Relaxed structures from a DFT study of a Si dangling bond (backed by three C) near the interface of Al2O3 on 4H-SiC(0001)

They can include metastable forms and reference structures, such as a clean host or a free molecule. Learned potentials proposed many of the starting structures, and made any amorphous part.

A reaction's end (Al50C75H5O81Si75, net moment 1 μB), relaxed in r2SCAN:
286
Lattice="11.0974 0 0 -0.4268 11.0892 0 0.2194 0.2714 24.2736" pbc="T T T"
C 8.164 0.784 0.119
C 10.313 3.067 0.218
C 7.301 3.734 0.207
C 4.268 4.426 0.171
C 6.471 6.644 0.22
C 0.424 8.194 0.205
C 5.571 9.616 0.176
C 0.044 0.077 0.29
C 5.161 1.505 0.31
C 3.417 7.501 0.276
C 8.663 8.9 0.258
C 2.574 10.464 0.28
C 2.2 2.323 0.373
C 1.28 5.223 0.373
C 9.447 5.967 0.422
Si 6.471 0.253 0.799
Si 8.593 2.509 0.786
Si 5.595 3.259 0.836
Si 4.726 6.177 0.762
Si 6.877 8.388 0.786
Si 0.445 1.828 0.879
Si 7.718 5.437 0.897
Si 1.691 7.004 0.863
Si 3.91 9.196 0.898
Si 0.86 9.884 0.88
Si 8.986 10.67 0.851
Si 3.478 1.06 0.977
Si 2.625 4.043 0.997
Si 10.692 4.728 1.047
Si 9.901 7.687 0.985
C 6.458 0.288 2.72
C 8.589 2.513 2.72
C 5.592 3.26 2.744
C 4.725 6.216 2.702
C 6.895 8.43 2.709
C 3.462 1.05 2.822
C 0.481 1.795 2.774
C 2.608 4.016 2.843
C 7.722 5.463 2.784
C 1.74 6.959 2.771
C 9.87 7.697 2.838
C 3.879 9.196 2.772
C 0.903 9.916 2.772
C 9.012 10.658 2.751
C 10.707 4.732 2.878
Si 1.746 0.55 3.413
Si 9.858 1.294 3.389
Si 6.881 2.02 3.359
Si 3.903 2.781 3.43
Si 8.986 4.227 3.427
Si 6.008 4.988 3.383
Si 3.037 5.751 3.411
Si 8.149 7.196 3.402
Si 5.175 7.94 3.354
Si 2.177 8.683 3.407
Si 10.289 9.433 3.414
Si 7.305 10.154 3.372
Si 4.333 10.902 3.409
Si 0.9 3.503 3.456
Si 0.05 6.471 3.456
C 1.753 0.551 5.303
C 9.863 1.296 5.29
C 6.874 2.025 5.269
C 3.895 2.773 5.314
C 0.905 3.505 5.331
C 8.999 4.241 5.314
C 6.013 4.992 5.283
C 3.037 5.738 5.305
C 0.051 6.468 5.332
C 8.151 7.206 5.295
C 5.17 7.945 5.266
C 2.182 8.683 5.301
C 10.292 9.435 5.302
C 7.302 10.158 5.274
C 4.319 10.903 5.297
Si 6.453 0.301 5.911
Si 3.462 1.045 5.925
Si 0.473 1.779 5.933
Si 8.572 2.517 5.92
Si 5.607 3.266 5.915
Si 2.614 4.008 5.935
Si 10.714 4.739 5.94
Si 7.722 5.483 5.92
Si 4.745 6.227 5.92
Si 1.758 6.961 5.942
Si 9.86 7.707 5.926
Si 6.872 8.438 5.915
Si 3.892 9.175 5.92
Si 0.904 9.914 5.929
Si 9.005 10.661 5.915
C 6.443 0.3 7.799
C 3.462 1.048 7.81
C 0.478 1.779 7.818
C 8.569 2.519 7.808
C 5.612 3.272 7.803
C 2.615 4.006 7.822
C 10.718 4.741 7.821
C 7.735 5.491 7.803
C 4.748 6.229 7.81
C 1.758 6.954 7.826
C 9.863 7.711 7.803
C 6.869 8.44 7.804
C 3.888 9.179 7.817
C 0.909 9.908 7.814
C 9.003 10.663 7.801
Si 8.138 0.792 8.438
Si 5.175 1.544 8.426
Si 10.278 3.009 8.424
Si 7.314 3.781 8.45
Si 4.33 4.501 8.433
Si 9.439 5.991 8.444
Si 8.575 8.935 8.439
Si 10.72 11.133 8.43
Si 2.19 2.28 8.45
Si 1.329 5.229 8.457
Si 6.459 6.714 8.454
Si 3.464 7.454 8.455
Si 0.472 8.181 8.45
Si 5.595 9.666 8.459
Si 2.61 10.418 8.454
C 8.117 0.788 10.337
C 5.174 1.56 10.3
C 10.256 3.005 10.302
C 4.336 4.497 10.324
C 9.458 6.008 10.317
C 6.467 6.711 10.34
C 0.482 8.169 10.343
C 8.57 8.941 10.318
C 10.719 11.11 10.319
C 2.19 2.29 10.37
C 7.327 3.805 10.364
C 1.329 5.213 10.365
C 3.455 7.449 10.355
C 5.584 9.661 10.366
C 2.609 10.434 10.363
Si 0.442 1.768 10.868
Si 8.551 2.509 10.9
Si 5.632 3.277 10.909
Si 2.636 4.022 10.942
Si 10.69 4.735 10.943
Si 4.767 6.227 10.946
Si 8.989 10.656 10.914
Si 6.402 0.3 10.983
Si 3.486 1.077 10.973
Si 7.787 5.55 11.036
Si 1.75 6.928 10.97
Si 9.857 7.729 10.963
Si 6.872 8.428 11.001
Si 3.877 9.171 10.96
Si 0.907 9.884 10.955
H 4.742 6.2 12.437
O 10.588 4.658 12.527
O 9.062 10.728 12.55
O 6.178 0.351 12.614
O 8.44 2.446 12.563
O 5.651 3.222 12.584
O 2.849 4.084 12.618
O 1.827 6.884 12.635
O 9.751 7.903 12.618
O 6.912 8.297 12.602
O 3.755 9.261 12.614
O 0.887 9.68 12.597
O 3.641 1.178 12.656
H 0.946 2.14 12.712
O 8 5.717 12.665
H 1.56 2.335 13.157
Al 4.099 2.985 13.549
Al 4.245 10.832 13.479
Al 8.116 7.435 13.56
Al 9.565 1.051 13.749
Al 9.374 4.107 13.675
Al 2.014 8.496 13.679
Al 10.169 9.447 13.687
Al 6.925 2.371 13.763
Al 2.556 5.44 13.936
O 10.322 2.618 14.156
O 10.502 11.142 14.39
O 7.963 1.031 14.611
O 5.165 1.998 14.64
O 7.748 3.781 14.595
O 8.707 8.917 14.623
O 2.719 10.129 14.609
O 3.956 4.428 14.739
O 2.872 7.095 14.732
O 0.479 8.798 14.79
Al 1.087 11.007 14.935
O 1.278 4.533 14.961
O 9.771 5.245 15.047
O 2.051 1.613 15.112
Al 0.72 2.766 15.081
O 5.138 10.493 15.142
O 7.62 6.83 15.238
Al 7.946 5.148 15.73
Al 6.678 11.198 15.791
Al 0.146 5.481 15.976
Al 3.821 9.623 16.08
Al 4.71 1.39 16.23
Al 8.141 8.389 16.223
Al 4.447 4.413 16.431
Al 2.835 7.172 16.492
O 10.92 2.389 16.646
O 0.969 6.891 16.619
Al 0.359 8.614 16.623
O 0.541 10.639 16.657
O 6.236 4.399 16.764
O 4.532 8.01 16.817
O 6.377 1.389 16.895
O 2.308 8.886 16.869
O 7.359 10.02 16.9
O 3.462 11.126 17.04
O 4.056 2.793 17.142
O 9.69 8.447 17.165
O 8.89 5.073 17.316
O 3.251 5.546 17.273
Al 0.215 0.945 17.568
O 0.346 4.7 17.636
Al 6.831 2.951 17.694
O 7.283 7.446 17.714
Al 10.023 3.575 17.758
Al 1.907 10.445 17.872
O 8.51 2.633 18.097
Al 5.621 7.78 18.204
O 1.828 1.105 18.378
Al 1.875 5.169 18.416
Al 8.641 6.484 18.358
Al 3.27 2.116 18.57
O 0.571 9.05 18.634
O 9.638 11.227 18.554
Al 7.115 10.312 18.688
O 5.533 9.483 18.886
Al 9.891 9.07 18.994
O 10.615 2.626 19.244
O 2.374 3.558 19.203
Al 9.134 1.469 19.406
O 6.146 3.459 19.359
O 9.818 7.235 19.429
O 2.678 10.009 19.37
O 4.588 1.19 19.477
O 5.351 6.458 19.511
O 7.354 0.81 19.558
O 8.173 9.291 19.616
O 1.687 6.434 19.683
Al 4.298 10.473 19.669
O 8.127 5.508 19.761
Al 1.774 8.412 19.838
Al 6.467 5.114 19.939
Al 1.005 2.835 20.108
Al 5.91 2.044 20.453
O 3.379 8.129 20.601
Al 9.426 6.279 20.924
O 10.197 9.698 20.946
O 1.509 1.364 21.037
Al 4.422 6.889 21.057
O 9.608 1.161 21.205
O 0.677 4.178 21.186
Al 1.502 5.809 21.428
Al 8.509 9.181 21.411
O 4.51 10.328 21.434
Al 11.146 0.261 21.486
O 1.361 9.079 21.524
O 4.418 2.554 21.605
O 3.418 5.469 21.599
O 11.017 6.838 21.737
O 8.279 7.39 21.716
O 7.197 2.337 21.79
O 6.439 5.143 21.779
O 5.725 7.877 21.85
O 9.245 4.683 22.012
Al 3.021 9.333 22.035
O 7.264 10.357 21.97
Al 2.977 1.44 22.12
Al 8.252 0.94 22.381
Al 7.651 3.953 22.515
Al -0.011 8.516 22.53
Al 5.747 9.596 22.484
Al 3.934 4.062 22.613
Al 6.877 6.781 22.567
Al 10.84 4.196 22.731
O 2.749 10.96 23.029
O 0.384 0.351 23.139
O 3.517 8.042 23.121
O 9.362 9.145 23.117
O 2.595 2.817 23.171
O 1.225 5.251 23.218
H 5.355 1.768 23.49
H 9.719 6.286 23.608

A reaction's end (Al50C75H5O81Si75, net moment 1 μB), relaxed in r2SCAN under constraints:
286
Lattice="11.0974 0 0 -0.4268 11.0892 0 0.2194 0.2714 24.2736" pbc="T T T"
C 8.168 0.784 0.12
C 10.317 3.067 0.22
C 7.305 3.734 0.209
C 4.272 4.426 0.172
C 6.475 6.644 0.221
C 0.428 8.194 0.206
C 5.575 9.616 0.177
C 0.047 0.077 0.291
C 5.165 1.505 0.311
C 3.421 7.502 0.277
C 8.667 8.901 0.259
C 2.578 10.464 0.281
C 2.204 2.324 0.374
C 1.283 5.224 0.375
C 9.451 5.967 0.423
Si 6.475 0.253 0.8
Si 8.597 2.509 0.788
Si 5.599 3.258 0.838
Si 4.73 6.177 0.763
Si 6.881 8.388 0.787
Si 0.449 1.828 0.881
Si 7.722 5.437 0.898
Si 1.694 7.004 0.864
Si 3.914 9.196 0.898
Si 0.863 9.884 0.881
Si 8.99 10.67 0.853
Si 3.482 1.06 0.978
Si 2.629 4.043 0.999
Si 10.696 4.728 1.049
Si 9.905 7.687 0.986
C 6.461 0.287 2.721
C 8.593 2.512 2.722
C 5.596 3.26 2.746
C 4.729 6.216 2.704
C 6.899 8.429 2.71
C 3.466 1.049 2.823
C 0.485 1.794 2.776
C 2.611 4.016 2.845
C 7.725 5.462 2.785
C 1.743 6.958 2.773
C 9.874 7.696 2.84
C 3.883 9.195 2.773
C 0.907 9.915 2.773
C 9.016 10.658 2.752
C 10.711 4.732 2.88
Si 1.75 0.549 3.415
Si 9.862 1.294 3.391
Si 6.886 2.019 3.361
Si 3.907 2.78 3.432
Si 8.989 4.226 3.429
Si 6.012 4.987 3.385
Si 3.04 5.751 3.413
Si 8.153 7.195 3.404
Si 5.179 7.939 3.355
Si 2.18 8.682 3.408
Si 10.293 9.432 3.415
Si 7.309 10.153 3.374
Si 4.337 10.902 3.41
Si 0.904 3.502 3.458
Si 0.054 6.469 3.458
C 1.756 0.55 5.304
C 9.867 1.295 5.292
C 6.879 2.023 5.271
C 3.899 2.772 5.315
C 0.908 3.504 5.333
C 9.003 4.239 5.316
C 6.017 4.991 5.285
C 3.041 5.737 5.307
C 0.054 6.466 5.334
C 8.154 7.205 5.297
C 5.173 7.943 5.267
C 2.186 8.681 5.302
C 10.295 9.433 5.303
C 7.306 10.156 5.276
C 4.322 10.901 5.298
Si 6.457 0.299 5.912
Si 3.466 1.043 5.925
Si 0.477 1.778 5.935
Si 8.577 2.516 5.924
Si 5.611 3.265 5.917
Si 2.618 4.007 5.937
Si 10.717 4.737 5.944
Si 7.726 5.481 5.923
Si 4.749 6.226 5.921
Si 1.762 6.96 5.944
Si 9.863 7.705 5.928
Si 6.875 8.436 5.917
Si 3.896 9.174 5.921
Si 0.907 9.912 5.93
Si 9.008 10.658 5.916
C 6.447 0.297 7.799
C 3.466 1.047 7.81
C 0.482 1.776 7.82
C 8.574 2.518 7.813
C 5.616 3.27 7.804
C 2.619 4.004 7.824
C 10.72 4.737 7.826
C 7.738 5.489 7.805
C 4.752 6.228 7.811
C 1.762 6.952 7.828
C 9.866 7.708 7.806
C 6.873 8.438 7.806
C 3.891 9.177 7.818
C 0.912 9.905 7.814
C 9.006 10.659 7.801
Si 8.142 0.79 8.44
Si 5.179 1.542 8.427
Si 2.195 2.279 8.45
Si 10.284 3.004 8.434
Si 4.334 4.5 8.434
Si 9.443 5.988 8.447
Si 8.579 8.933 8.44
Si 10.723 11.13 8.43
Si 7.318 3.779 8.453
Si 1.332 5.227 8.46
Si 6.463 6.712 8.456
Si 3.468 7.452 8.456
Si 0.476 8.179 8.452
Si 5.598 9.664 8.46
Si 2.613 10.416 8.454
C 8.119 0.784 10.337
C 5.178 1.557 10.301
C 10.269 2.991 10.315
C 4.34 4.495 10.325
C 9.462 6.004 10.32
C 6.472 6.708 10.343
C 0.485 8.168 10.346
C 8.574 8.939 10.319
C 10.725 11.112 10.312
C 2.196 2.289 10.37
C 7.331 3.801 10.368
C 1.332 5.212 10.366
C 3.458 7.447 10.355
C 5.587 9.657 10.367
C 2.612 10.432 10.362
Si 0.463 1.758 10.878
Si 8.555 2.504 10.903
Si 5.633 3.274 10.914
Si 2.638 4.021 10.939
Si 10.695 4.729 10.947
Si 4.77 6.225 10.948
Si 8.995 10.657 10.912
Si 6.404 0.297 10.984
Si 3.49 1.075 10.972
Si 7.791 5.546 11.038
Si 1.753 6.927 10.972
Si 9.861 7.727 10.966
Si 6.876 8.426 11.002
Si 3.879 9.169 10.96
Si 0.909 9.886 10.954
H 0.453 1.687 12.366
H 4.745 6.198 12.438
O 10.591 4.657 12.532
O 9.07 10.738 12.547
O 6.173 0.344 12.613
O 8.436 2.439 12.565
O 5.64 3.215 12.588
O 2.846 4.085 12.614
O 1.828 6.887 12.637
O 9.752 7.905 12.621
O 6.914 8.293 12.602
O 3.753 9.259 12.614
O 0.888 9.694 12.599
O 3.634 1.179 12.653
O 8.009 5.71 12.67
H 1.364 2.591 13.211
Al 4.244 10.831 13.483
Al 4.074 2.963 13.55
Al 8.116 7.434 13.565
Al 9.363 4.127 13.676
Al 2.023 8.502 13.676
Al 10.159 9.454 13.688
Al 9.555 1.061 13.758
Al 6.917 2.376 13.765
Al 2.554 5.444 13.94
O 10.292 2.634 14.181
O 10.478 11.142 14.411
O 7.952 1.034 14.612
O 5.156 1.987 14.639
O 7.738 3.789 14.594
O 8.703 8.915 14.624
O 2.725 10.131 14.607
O 3.947 4.42 14.737
O 2.877 7.102 14.732
O 0.484 8.819 14.789
Al 1.076 10.996 14.915
Al 0.726 2.782 15.05
O 1.277 4.559 14.971
O 9.762 5.266 15.047
O 2.047 1.608 15.057
O 5.143 10.486 15.143
O 7.607 6.834 15.241
Al 7.936 5.153 15.734
Al 6.676 11.198 15.793
Al 0.138 5.495 15.98
Al 3.824 9.623 16.079
Al 4.714 1.392 16.235
Al 8.139 8.392 16.226
Al 4.442 4.414 16.429
Al 2.835 7.176 16.492
O 10.949 2.402 16.644
O 0.967 6.904 16.616
Al 0.362 8.626 16.623
O 0.553 10.649 16.653
O 6.232 4.401 16.764
O 4.533 8.011 16.821
O 6.379 1.392 16.898
O 2.312 8.891 16.869
O 7.36 10.023 16.903
O 3.466 11.129 17.038
O 4.05 2.794 17.14
O 9.692 8.457 17.163
O 8.883 5.072 17.316
O 3.248 5.55 17.273
Al 0.223 0.951 17.56
O 0.339 4.718 17.642
Al 6.838 2.955 17.693
O 7.286 7.449 17.719
Al 10.03 3.576 17.752
Al 1.912 10.451 17.871
O 8.518 2.631 18.087
Al 5.623 7.782 18.207
O 1.833 1.109 18.379
Al 1.874 5.174 18.418
Al 8.642 6.483 18.361
O 9.647 11.234 18.55
Al 3.272 2.121 18.574
O 0.574 9.056 18.633
Al 7.117 10.316 18.69
O 5.536 9.485 18.889
Al 9.894 9.073 18.991
O 10.616 2.633 19.244
O 2.374 3.563 19.204
Al 9.14 1.472 19.403
O 6.153 3.461 19.358
O 9.819 7.238 19.428
O 2.681 10.013 19.371
O 4.592 1.193 19.477
O 5.354 6.459 19.514
O 7.359 0.815 19.558
O 8.178 9.298 19.617
O 1.69 6.44 19.685
Al 4.301 10.475 19.672
O 8.13 5.508 19.765
Al 1.778 8.417 19.838
Al 6.47 5.116 19.942
Al 1.006 2.839 20.109
Al 5.916 2.046 20.452
O 3.384 8.134 20.6
Al 9.43 6.281 20.925
O 10.202 9.7 20.948
O 1.512 1.367 21.038
Al 4.424 6.892 21.06
O 9.613 1.163 21.203
O 0.679 4.181 21.188
Al 1.504 5.812 21.429
Al 8.513 9.183 21.412
O 4.514 10.331 21.436
Al 11.15 0.263 21.486
O 1.365 9.08 21.525
O 4.422 2.557 21.605
O 3.421 5.471 21.601
O 11.019 6.84 21.738
O 8.282 7.393 21.716
O 7.202 2.338 21.791
O 6.442 5.145 21.782
O 5.728 7.88 21.852
O 9.248 4.686 22.015
Al 3.025 9.334 22.037
O 7.268 10.359 21.97
Al 2.981 1.442 22.12
Al 8.257 0.943 22.381
Al 7.655 3.955 22.517
Al -0.007 8.518 22.531
Al 5.751 9.598 22.485
Al 3.937 4.064 22.614
Al 6.881 6.783 22.568
Al 10.843 4.198 22.733
O 2.752 10.961 23.03
O 0.386 0.352 23.14
O 3.519 8.042 23.122
O 9.365 9.146 23.118
O 2.599 2.818 23.172
O 1.228 5.253 23.22
H 5.359 1.768 23.491
H 9.723 6.286 23.61

A reaction's end (Al50C75H5O81Si75, net moment 1 μB), relaxed in r2SCAN:
286
Lattice="11.0974 0 0 -0.4268 11.0892 0 0.2194 0.2714 24.2736" pbc="T T T"
C 8.164 0.783 0.119
C 10.314 3.065 0.218
C 7.302 3.733 0.207
C 4.269 4.424 0.17
C 6.471 6.642 0.219
C 0.424 8.192 0.204
C 5.572 9.614 0.175
C 0.044 0.076 0.29
C 5.162 1.503 0.31
C 3.417 7.5 0.276
C 8.664 8.899 0.258
C 2.575 10.463 0.28
C 2.2 2.322 0.372
C 1.28 5.222 0.373
C 9.447 5.966 0.421
Si 6.471 0.251 0.799
Si 8.593 2.507 0.786
Si 5.595 3.257 0.836
Si 4.727 6.176 0.761
Si 6.878 8.387 0.786
Si 0.446 1.826 0.879
Si 7.718 5.436 0.896
Si 1.691 7.003 0.862
Si 3.91 9.194 0.897
Si 0.86 9.883 0.879
Si 8.986 10.669 0.851
Si 3.479 1.059 0.977
Si 2.626 4.042 0.997
Si 10.693 4.727 1.047
Si 9.901 7.686 0.984
C 6.458 0.286 2.72
C 8.589 2.511 2.72
C 5.592 3.259 2.744
C 4.725 6.215 2.702
C 6.895 8.428 2.708
C 3.462 1.049 2.821
C 0.481 1.793 2.774
C 2.608 4.015 2.843
C 7.722 5.461 2.783
C 1.74 6.957 2.771
C 9.871 7.696 2.838
C 3.88 9.195 2.772
C 0.904 9.915 2.772
C 9.012 10.657 2.75
C 10.707 4.731 2.878
Si 1.746 0.548 3.413
Si 9.859 1.293 3.388
Si 6.882 2.018 3.359
Si 3.903 2.78 3.43
Si 8.986 4.225 3.427
Si 6.008 4.987 3.382
Si 3.037 5.75 3.411
Si 8.15 7.194 3.402
Si 5.175 7.938 3.353
Si 2.177 8.682 3.407
Si 10.289 9.431 3.413
Si 7.306 10.152 3.372
Si 4.334 10.901 3.408
Si 0.901 3.502 3.455
Si 0.051 6.469 3.456
C 1.753 0.55 5.302
C 9.863 1.295 5.289
C 6.875 2.023 5.268
C 3.895 2.772 5.313
C 0.905 3.504 5.33
C 9 4.239 5.313
C 6.013 4.991 5.282
C 3.038 5.736 5.305
C 0.051 6.467 5.331
C 8.151 7.205 5.295
C 5.17 7.943 5.266
C 2.182 8.681 5.301
C 10.292 9.433 5.302
C 7.302 10.156 5.274
C 4.319 10.901 5.297
Si 6.453 0.3 5.91
Si 3.463 1.043 5.924
Si 0.474 1.778 5.932
Si 8.573 2.516 5.92
Si 5.607 3.264 5.914
Si 2.614 4.007 5.935
Si 10.714 4.738 5.939
Si 7.722 5.481 5.92
Si 4.745 6.226 5.92
Si 1.759 6.96 5.942
Si 9.86 7.705 5.925
Si 6.872 8.437 5.914
Si 3.893 9.174 5.92
Si 0.904 9.913 5.928
Si 9.005 10.659 5.915
C 6.443 0.298 7.798
C 3.462 1.047 7.809
C 0.478 1.777 7.817
C 8.569 2.518 7.807
C 5.612 3.27 7.802
C 2.615 4.004 7.821
C 10.718 4.74 7.82
C 7.735 5.489 7.802
C 4.748 6.228 7.809
C 1.759 6.953 7.826
C 9.863 7.709 7.803
C 6.87 8.439 7.804
C 3.888 9.178 7.817
C 0.909 9.907 7.813
C 9.003 10.661 7.801
Si 8.138 0.791 8.438
Si 5.175 1.543 8.425
Si 2.19 2.279 8.45
Si 10.278 3.008 8.424
Si 7.315 3.78 8.449
Si 4.33 4.5 8.432
Si 9.439 5.989 8.443
Si 0.473 8.18 8.45
Si 8.575 8.934 8.438
Si 10.72 11.132 8.43
Si 1.33 5.228 8.457
Si 6.459 6.713 8.453
Si 3.464 7.452 8.454
Si 5.596 9.665 8.458
Si 2.61 10.417 8.454
C 8.117 0.786 10.336
C 5.174 1.558 10.3
C 10.256 3.004 10.302
C 4.337 4.495 10.324
C 9.458 6.007 10.316
C 6.467 6.709 10.339
C 0.482 8.167 10.343
C 8.57 8.94 10.317
C 10.72 11.109 10.319
C 2.19 2.288 10.369
C 7.327 3.803 10.363
C 1.33 5.212 10.364
C 3.455 7.448 10.354
C 5.585 9.659 10.366
C 2.609 10.432 10.363
Si 0.443 1.766 10.868
Si 8.551 2.508 10.899
Si 5.632 3.276 10.908
Si 2.636 4.02 10.941
Si 10.69 4.734 10.942
Si 4.767 6.226 10.945
Si 8.989 10.655 10.914
Si 6.402 0.299 10.982
Si 3.486 1.076 10.973
Si 7.787 5.548 11.035
Si 1.75 6.926 10.97
Si 9.857 7.727 10.962
Si 6.872 8.427 11.001
Si 3.877 9.17 10.959
Si 0.907 9.883 10.954
H 4.742 6.199 12.436
O 10.588 4.657 12.526
O 9.063 10.726 12.549
O 6.178 0.349 12.614
O 8.44 2.444 12.563
O 5.652 3.22 12.583
O 2.85 4.083 12.617
O 1.827 6.882 12.635
O 9.751 7.901 12.618
O 6.912 8.296 12.601
O 3.755 9.26 12.613
O 0.887 9.678 12.597
O 3.641 1.177 12.655
H 0.945 2.14 12.713
O 8 5.715 12.665
H 1.56 2.342 13.154
Al 4.1 2.984 13.549
Al 4.245 10.831 13.479
Al 8.116 7.434 13.559
Al 9.565 1.05 13.748
Al 9.374 4.105 13.674
Al 2.014 8.495 13.678
Al 10.169 9.445 13.687
Al 6.925 2.37 13.762
Al 2.556 5.439 13.936
O 10.322 2.616 14.155
O 10.503 11.14 14.389
O 7.964 1.029 14.61
O 5.166 1.997 14.64
O 7.749 3.779 14.594
O 8.707 8.916 14.623
O 2.719 10.128 14.608
O 3.956 4.428 14.738
O 2.873 7.095 14.732
O 0.479 8.796 14.79
Al 1.087 11.007 14.935
O 1.279 4.532 14.96
O 9.771 5.243 15.047
O 2.051 1.613 15.112
Al 0.721 2.765 15.08
O 5.138 10.492 15.142
O 7.62 6.828 15.237
Al 7.947 5.147 15.729
Al 6.678 11.197 15.791
Al 0.147 5.48 15.976
Al 3.821 9.622 16.079
Al 4.71 1.389 16.23
Al 8.141 8.388 16.223
Al 4.447 4.412 16.431
Al 2.836 7.171 16.492
O 10.92 2.388 16.645
O 0.969 6.89 16.619
Al 0.359 8.613 16.623
O 0.541 10.638 16.657
O 6.236 4.398 16.764
O 4.532 8.009 16.817
O 6.377 1.388 16.895
O 2.308 8.885 16.868
O 7.359 10.019 16.9
O 3.462 11.125 17.039
O 4.056 2.792 17.141
O 9.69 8.446 17.164
O 8.89 5.072 17.316
O 3.251 5.545 17.273
Al 0.215 0.944 17.568
O 0.347 4.698 17.635
Al 6.832 2.95 17.694
O 7.283 7.445 17.714
Al 10.023 3.574 17.757
Al 1.907 10.444 17.872
O 8.51 2.632 18.097
Al 5.622 7.779 18.204
O 1.828 1.103 18.378
Al 1.876 5.167 18.416
Al 8.641 6.483 18.358
Al 3.27 2.115 18.569
O 0.572 9.049 18.633
O 9.638 11.226 18.553
Al 7.116 10.311 18.687
O 5.533 9.482 18.886
Al 9.891 9.068 18.993
O 10.615 2.624 19.243
O 2.374 3.556 19.203
Al 9.134 1.468 19.406
O 6.146 3.458 19.359
O 9.818 7.234 19.429
O 2.678 10.007 19.37
O 4.588 1.188 19.477
O 5.352 6.457 19.511
O 7.355 0.809 19.558
O 8.174 9.29 19.616
O 1.687 6.433 19.683
Al 4.298 10.472 19.669
O 8.127 5.507 19.761
Al 1.775 8.411 19.838
Al 6.467 5.113 19.939
Al 1.005 2.834 20.107
Al 5.91 2.043 20.453
O 3.379 8.128 20.6
Al 9.427 6.278 20.924
O 10.198 9.697 20.945
O 1.509 1.362 21.037
Al 4.422 6.888 21.057
O 9.609 1.16 21.204
O 0.677 4.176 21.186
Al 1.502 5.808 21.427
Al 8.509 9.179 21.411
O 4.511 10.327 21.433
Al 11.147 0.26 21.486
O 1.361 9.078 21.524
O 4.418 2.553 21.604
O 3.418 5.467 21.599
O 11.017 6.837 21.737
O 8.279 7.389 21.716
O 7.198 2.335 21.79
O 6.44 5.142 21.779
O 5.726 7.876 21.85
O 9.245 4.682 22.012
Al 3.021 9.331 22.035
O 7.265 10.355 21.97
Al 2.977 1.438 22.12
Al 8.252 0.939 22.381
Al 7.652 3.952 22.515
Al -0.01 8.514 22.53
Al 5.747 9.595 22.484
Al 3.934 4.061 22.612
Al 6.878 6.78 22.567
Al 10.841 4.194 22.73
O 2.749 10.958 23.028
O 0.384 0.35 23.139
O 3.517 8.041 23.121
O 9.363 9.144 23.116
O 2.595 2.815 23.171
O 1.226 5.25 23.218
H 5.355 1.766 23.489
H 9.72 6.285 23.607
